Relaxed structures: P4/mmm CoPt(001) on P-3m1 Rb2PtC2(10-10)

4 cells of CoPt(001) on 1 of Rb2PtC2(10-10), with [010] along [0001]; the film is strained by +0.1% and −2.9% in the plane and +1.5% along its normal. The learned potential PET-MAD placed the film on the substrate, for up to three pairs of terminations. DFT then relaxed up to 6 Å on each side of the interface, with the rest of the substrate held and the rest of the film rigid, and the same atoms of each slab alone.

The interface (10 C, 16 Co, 21 Pt and 10 Rb atoms), relaxed in r2SCAN+rVV10:
57
Lattice="5.1905 0 0 0 5.3518 0 0 0 51.2" pbc="T T F"
Rb 1.634 2.676 6.598
C 1.748 5.347 8.036
C 3.013 5.347 8.018
Pt 4.974 5.344 7.999
Rb 3.738 2.674 9.598
Rb 1.412 0.001 11.076
Pt 0 2.676 12.618
C 1.96 2.676 12.618
C 3.23 2.676 12.618
Rb 3.723 0 14.163
Rb 1.467 2.676 15.708
Pt 0 0 17.253
C 1.96 0 17.253
C 3.23 0 17.253
Rb 3.723 2.676 18.797
Rb 1.467 0 20.342
Pt 0 2.676 21.887
C 1.96 2.676 21.887
C 3.23 2.676 21.887
Rb 3.719 5.351 23.419
Rb 1.512 2.677 25.006
Pt 0.01 0 26.534
C 3.24 0 26.534
C 1.968 0 26.556
Rb 3.724 2.674 28.287
Pt 2.372 1.293 31.395
Pt 4.971 1.292 31.399
Pt 2.372 3.973 31.395
Pt 4.971 3.974 31.402
Co 1.08 2.633 33.207
Co 3.67 2.632 33.203
Co 1.08 5.311 33.215
Co 3.67 5.31 33.21
Pt 2.376 1.296 35.133
Pt 4.971 1.296 35.13
Pt 2.376 3.971 35.132
Pt 4.971 3.971 35.129
Co 1.078 2.634 36.997
Co 3.673 2.634 36.997
Co 1.078 5.309 36.997
Co 3.673 5.309 36.997
Pt 2.376 1.296 38.88
Pt 4.971 1.296 38.88
Pt 2.376 3.971 38.88
Pt 4.971 3.971 38.88
Co 1.078 2.634 40.764
Co 3.673 2.634 40.764
Co 1.078 5.309 40.764
Co 3.673 5.309 40.764
Pt 2.376 1.296 42.647
Pt 4.971 1.296 42.647
Pt 2.376 3.971 42.647
Pt 4.971 3.971 42.647
Co 1.078 2.634 44.53
Co 3.673 2.634 44.53
Co 1.078 5.309 44.53
Co 3.673 5.309 44.53

The slab of P-3m1 Rb2PtC2(10-10) alone (10 C, 5 Pt and 10 Rb atoms), relaxed in r2SCAN+rVV10:
25
Lattice="5.1905 0 0 0 5.3518 0 0 0 34.56" pbc="T T F"
Rb 1.634 2.676 6.62
C 3.013 5.347 8.041
Pt 4.974 5.344 8.022
C 1.748 5.347 8.059
Rb 3.738 2.674 9.621
Rb 1.412 0.001 11.099
Pt 0 2.676 12.641
C 1.96 2.676 12.641
C 3.23 2.676 12.641
Rb 3.723 0 14.186
Rb 1.467 2.676 15.73
Pt 0 0 17.276
C 1.96 0 17.276
C 3.23 0 17.276
Rb 3.723 2.676 18.82
Rb 1.467 0 20.365
Pt 0 2.676 21.91
C 1.96 2.676 21.91
C 3.23 2.676 21.91
Rb 3.755 0.001 23.468
Rb 1.447 2.681 24.949
C 3.429 0.005 26.542
Pt 0.197 0.006 26.557
C 2.158 0.005 26.564
Rb 3.582 2.682 27.954

The strained slab of P4/mmm CoPt(001) alone (16 Co and 16 Pt atoms), relaxed in r2SCAN+rVV10:
32
Lattice="5.1905 0 0 0 5.3518 0 0 0 26.88" pbc="T T F"
Pt 2.38 1.294 6.899
Pt 4.975 1.294 6.899
Pt 2.38 3.97 6.899
Pt 4.975 3.97 6.899
Co 1.082 2.631 8.701
Co 3.677 2.632 8.701
Co 1.082 5.307 8.701
Co 3.677 5.308 8.701
Pt 2.38 1.294 10.632
Pt 4.975 1.294 10.632
Pt 2.38 3.97 10.632
Pt 4.975 3.97 10.632
Co 1.082 2.632 12.498
Co 3.677 2.632 12.498
Co 1.082 5.308 12.498
Co 3.677 5.308 12.498
Pt 2.38 1.294 14.382
Pt 4.975 1.294 14.382
Pt 2.38 3.97 14.382
Pt 4.975 3.97 14.382
Co 1.082 2.632 16.265
Co 3.677 2.632 16.265
Co 1.082 5.308 16.265
Co 3.677 5.308 16.265
Pt 2.38 1.294 18.148
Pt 4.975 1.294 18.148
Pt 2.38 3.97 18.148
Pt 4.975 3.97 18.148
Co 1.082 2.632 20.032
Co 3.677 2.632 20.032
Co 1.082 5.308 20.032
Co 3.677 5.308 20.032

The interface (10 C, 16 Co, 21 Pt and 10 Rb atoms), relaxed in r2SCAN+rVV10:
57
Lattice="5.1905 0 0 0 5.3518 0 0 0 51.2" pbc="T T F"
Rb 1.634 2.676 6.702
C 1.748 5.347 8.14
C 3.013 5.347 8.122
Pt 4.974 5.344 8.104
Rb 3.738 2.674 9.702
Rb 1.412 0.001 11.18
Pt 0 2.676 12.722
C 1.96 2.676 12.722
C 3.23 2.676 12.722
Rb 3.723 0 14.267
Rb 1.467 2.676 15.812
Pt 0 0 17.357
C 1.96 0 17.357
C 3.23 0 17.357
Rb 3.723 2.676 18.902
Rb 1.467 0 20.447
Pt 0 2.676 21.992
C 1.96 2.676 21.992
C 3.23 2.676 21.992
Rb 3.722 5.349 23.508
Rb 1.459 2.671 25.084
Pt 0.035 5.347 26.578
C 1.994 5.347 26.59
C 3.266 5.347 26.57
Rb 3.717 2.669 28.187
Co 1.177 0.99 31.321
Co 3.773 1.037 31.343
Co 1.176 3.679 31.321
Co 3.772 3.742 31.361
Pt 2.473 2.36 33.182
Pt 5.072 2.36 33.182
Pt 2.473 5.038 33.21
Pt 5.072 5.038 33.211
Co 1.177 1.033 35.087
Co 3.773 1.026 35.085
Co 1.177 3.697 35.087
Co 3.773 3.691 35.083
Pt 2.475 2.362 36.978
Pt 5.07 2.362 36.978
Pt 2.475 5.038 36.978
Pt 5.07 5.038 36.978
Co 1.177 1.024 38.862
Co 3.773 1.024 38.862
Co 1.177 3.7 38.862
Co 3.773 3.7 38.862
Pt 2.475 2.362 40.745
Pt 5.07 2.362 40.745
Pt 2.475 5.038 40.745
Pt 5.07 5.038 40.745
Co 1.177 1.024 42.628
Co 3.773 1.024 42.628
Co 1.177 3.7 42.628
Co 3.773 3.7 42.628
Pt 2.475 2.362 44.512
Pt 5.07 2.362 44.512
Pt 2.475 5.038 44.512
Pt 5.07 5.038 44.512

The strained slab of P4/mmm CoPt(001) alone (16 Co and 16 Pt atoms), relaxed in r2SCAN+rVV10:
32
Lattice="5.1905 0 0 0 5.3518 0 0 0 26.88" pbc="T T F"
Co 1.178 1.025 6.865
Co 3.773 1.025 6.865
Co 1.178 3.701 6.865
Co 3.773 3.701 6.865
Pt 2.475 2.363 8.714
Pt 5.071 2.363 8.714
Pt 2.475 5.039 8.714
Pt 5.071 5.039 8.714
Co 1.178 1.025 10.603
Co 3.773 1.025 10.603
Co 1.178 3.701 10.603
Co 3.773 3.701 10.603
Pt 2.475 2.363 12.498
Pt 5.071 2.363 12.498
Pt 2.475 5.039 12.498
Pt 5.071 5.039 12.498
Co 1.178 1.025 14.382
Co 3.773 1.025 14.382
Co 1.178 3.701 14.382
Co 3.773 3.701 14.382
Pt 2.475 2.363 16.265
Pt 5.071 2.363 16.265
Pt 2.475 5.039 16.265
Pt 5.071 5.039 16.265
Co 1.178 1.025 18.148
Co 3.773 1.025 18.148
Co 1.178 3.701 18.148
Co 3.773 3.701 18.148
Pt 2.475 2.363 20.032
Pt 5.071 2.363 20.032
Pt 2.475 5.039 20.032
Pt 5.071 5.039 20.032
